Relaxed structures from a DFT study of one Na atom on free-standing monolayer 1H-MoSe2 with one Mo vacancy

They can include metastable forms and reference structures, such as a clean host or a free molecule. Learned potentials proposed many of the starting structures, and made any amorphous part.

A slab (Mo26NaSe54, net moment 1 μB), relaxed in r2SCAN+rVV10:
81
Lattice="14.8664 8.5831 0 -14.8664 8.5831 0 0 0 17" pbc="T T F"
Se -8.258 4.771 5.829
Se -4.941 4.753 5.833
Se -1.639 4.805 5.85
Se 4.949 4.769 5.832
Se -9.943 7.632 5.829
Se -6.623 7.615 5.829
Se -3.312 7.629 5.828
Se 0.004 7.646 5.83
Se 6.604 7.63 5.82
Se 9.885 7.602 5.804
Se 3.311 7.65 5.82
Se -8.282 10.479 5.832
Se -4.983 10.466 5.815
Se -1.661 10.478 5.815
Se 1.662 10.495 5.816
Se 4.969 10.503 5.819
Se 8.289 10.494 5.825
Se -6.632 13.332 5.815
Se -3.354 13.29 5.791
Se 0 13.335 5.801
Se 3.307 13.361 5.81
Se -1.702 16.104 5.789
Se -3.217 1.879 5.866
Se 3.276 1.92 5.862
Se 1.664 4.805 5.853
Se 1.546 16.255 5.915
Se 0.034 1.891 6
Mo -1.7 14.215 7.441
Mo -4.927 2.849 7.492
Mo -1.57 2.931 7.524
Mo 4.953 2.865 7.502
Mo -6.603 5.711 7.488
Mo -3.311 5.737 7.496
Mo 6.604 5.721 7.481
Mo 0.009 5.765 7.511
Mo 3.323 5.764 7.494
Mo 11.559 8.488 7.458
Mo -11.565 8.596 7.506
Mo -8.274 8.571 7.489
Mo -4.973 8.575 7.484
Mo -1.656 8.589 7.484
Mo 1.66 8.601 7.483
Mo 4.962 8.6 7.479
Mo 8.258 8.58 7.475
Mo -6.622 11.429 7.481
Mo -3.332 11.411 7.473
Mo -0.002 11.434 7.469
Mo 6.622 11.444 7.481
Mo 3.312 11.454 7.477
Mo -4.977 14.278 7.466
Mo 1.65 14.276 7.475
Mo 4.944 14.307 7.485
Mo 1.689 2.945 7.557
Se -1.616 16.161 9.026
Se -4.95 4.756 9.15
Se -6.619 7.617 9.144
Se -3.314 7.644 9.146
Se 6.609 7.634 9.135
Se 9.897 7.597 9.125
Se 3.317 7.668 9.148
Se 11.624 10.438 9.112
Se -8.262 10.479 9.148
Se -4.975 10.475 9.143
Se -1.658 10.492 9.134
Se 1.656 10.506 9.135
Se 4.965 10.503 9.137
Se 8.276 10.484 9.138
Se -6.619 13.338 9.135
Se -3.336 13.313 9.131
Se -0.016 13.339 9.119
Se 6.605 13.348 9.139
Se 3.298 13.358 9.147
Se 1.556 16.245 9.072
Se -1.652 4.835 9.171
Se 4.964 4.782 9.151
Se 1.683 4.863 9.183
Se -9.927 7.618 9.155
Se 0.004 7.672 9.153
Se -11.548 10.495 9.177
Se 0.055 2.084 9.264
Na 13.448 9.327 11.211

A slab (Mo26NaSe54, net moment 1 μB), relaxed in r2SCAN+rVV10:
81
Lattice="14.8664 8.5831 0 -14.8664 8.5831 0 0 0 17" pbc="T T F"
Se 13.008 7.513 5.759
Se -3.245 1.909 5.944
Se 8.211 4.743 5.934
Se 6.576 7.617 5.941
Se 9.826 7.606 5.895
Se -4.984 10.471 5.941
Se -1.642 10.498 5.937
Se 1.656 10.504 5.949
Se 8.27 10.497 5.938
Se -3.369 13.292 5.893
Se 0.029 13.405 5.941
Se 1.649 4.741 6.026
Se 4.928 4.745 5.986
Se -8.253 4.774 5.962
Se -4.942 4.767 5.95
Se -1.635 4.783 5.99
Se -9.936 7.642 6.023
Se -6.612 7.62 5.96
Se -3.298 7.635 5.951
Se 0.006 7.632 5.963
Se 3.292 7.631 5.961
Se -8.295 10.482 5.985
Se 4.962 10.493 5.95
Se 3.327 13.357 5.985
Se 3.259 1.883 6.08
Se 0.003 1.778 6.215
Se -13.315 7.692 6.201
Mo 11.514 8.529 7.515
Mo -1.728 14.294 7.513
Mo -4.932 2.852 7.597
Mo -6.593 5.71 7.618
Mo -3.309 5.739 7.618
Mo 3.308 5.75 7.643
Mo 6.594 5.717 7.614
Mo 9.874 5.702 7.564
Mo -8.234 8.575 7.641
Mo -4.955 8.579 7.609
Mo -1.648 8.6 7.608
Mo 1.648 8.603 7.618
Mo 4.95 8.587 7.61
Mo 8.23 8.58 7.588
Mo -6.619 11.438 7.614
Mo -3.322 11.423 7.586
Mo 3.314 11.433 7.617
Mo 6.622 11.441 7.608
Mo 0.002 11.472 7.594
Mo -1.609 2.898 7.662
Mo 4.949 2.86 7.679
Mo -9.885 5.71 7.652
Mo 0.001 5.752 7.655
Mo 1.709 14.325 7.654
Mo 1.667 2.898 7.765
Mo -11.523 8.58 7.763
Se 13.269 7.661 9.014
Se 9.892 7.611 9.215
Se 11.591 10.428 9.23
Se -3.33 13.345 9.214
Se -0.04 13.412 9.225
Se -4.941 4.747 9.272
Se -1.669 4.818 9.301
Se 4.962 4.793 9.303
Se 8.255 4.768 9.26
Se 1.667 4.861 9.339
Se -9.824 7.598 9.336
Se -6.577 7.613 9.283
Se -3.299 7.649 9.27
Se 6.603 7.632 9.264
Se -0.006 7.672 9.287
Se 3.303 7.666 9.284
Se -8.235 10.485 9.302
Se -4.956 10.488 9.263
Se -1.651 10.516 9.253
Se 1.639 10.517 9.27
Se 4.972 10.487 9.27
Se 8.279 10.481 9.254
Se 3.338 13.315 9.298
Se 6.64 13.328 9.286
Se 3.333 1.923 9.392
Se 0.003 2.128 9.486
Se -13.025 7.526 9.474
Na 14.778 8.531 11.241

A slab (Mo26NaSe54, net moment 1 μB), relaxed in r2SCAN+rVV10:
81
Lattice="14.8664 8.5831 0 -14.8664 8.5831 0 0 0 17" pbc="T T F"
Se -0.002 2.088 6.807
Se -8.219 4.747 6.831
Se 8.217 4.747 6.832
Se -4.938 4.764 6.834
Se -1.666 4.843 6.835
Se 1.663 4.844 6.834
Se 4.936 4.764 6.833
Se -13.014 7.512 6.789
Se 13.015 7.513 6.791
Se -9.83 7.6 6.836
Se -6.583 7.615 6.832
Se 6.582 7.614 6.831
Se 9.831 7.601 6.837
Se -3.299 7.659 6.834
Se -0.001 7.671 6.834
Se 3.297 7.658 6.832
Se -8.277 10.484 6.837
Se -4.981 10.477 6.834
Se -1.648 10.516 6.836
Se 1.645 10.516 6.835
Se 4.979 10.476 6.833
Se 8.275 10.484 6.837
Se -3.383 13.291 6.829
Se 3.381 13.291 6.827
Se -11.591 10.469 6.859
Se 11.587 10.47 6.86
Se -0.001 13.422 6.875
Mo -4.94 2.861 8.498
Mo 4.937 2.861 8.497
Mo -1.638 2.953 8.5
Mo 1.633 2.954 8.499
Mo -6.583 5.709 8.497
Mo 6.581 5.709 8.496
Mo 9.854 5.688 8.498
Mo -3.314 5.763 8.498
Mo -0.001 5.779 8.498
Mo 3.312 5.763 8.497
Mo -11.469 8.535 8.498
Mo 11.468 8.538 8.501
Mo -8.217 8.573 8.497
Mo -4.955 8.583 8.497
Mo -1.651 8.615 8.497
Mo 1.649 8.614 8.496
Mo 4.953 8.582 8.495
Mo 8.215 8.573 8.497
Mo -6.631 11.433 8.497
Mo -3.332 11.415 8.498
Mo 3.33 11.414 8.496
Mo 6.629 11.432 8.496
Mo -0.002 11.473 8.497
Mo -1.789 14.276 8.498
Mo 1.787 14.274 8.499
Mo 5.011 14.271 8.497
Na 0 17.137 8.503
Se -11.589 10.469 10.138
Se 11.585 10.471 10.14
Se -0.001 13.421 10.121
Se 0 2.091 10.194
Se -8.219 4.746 10.162
Se 8.216 4.747 10.163
Se -4.939 4.765 10.161
Se -1.666 4.846 10.162
Se 1.664 4.846 10.161
Se 4.936 4.765 10.16
Se 13.012 7.513 10.211
Se -9.829 7.6 10.159
Se -6.583 7.615 10.161
Se 6.581 7.614 10.161
Se 9.827 7.601 10.16
Se -3.3 7.659 10.161
Se -0.001 7.672 10.16
Se 3.298 7.659 10.16
Se -8.277 10.484 10.157
Se -4.982 10.476 10.16
Se -1.648 10.515 10.159
Se 1.646 10.515 10.158
Se 4.98 10.476 10.159
Se 8.273 10.484 10.157
Se -3.383 13.291 10.167
Se 3.383 13.289 10.167
Se 1.854 16.093 10.21
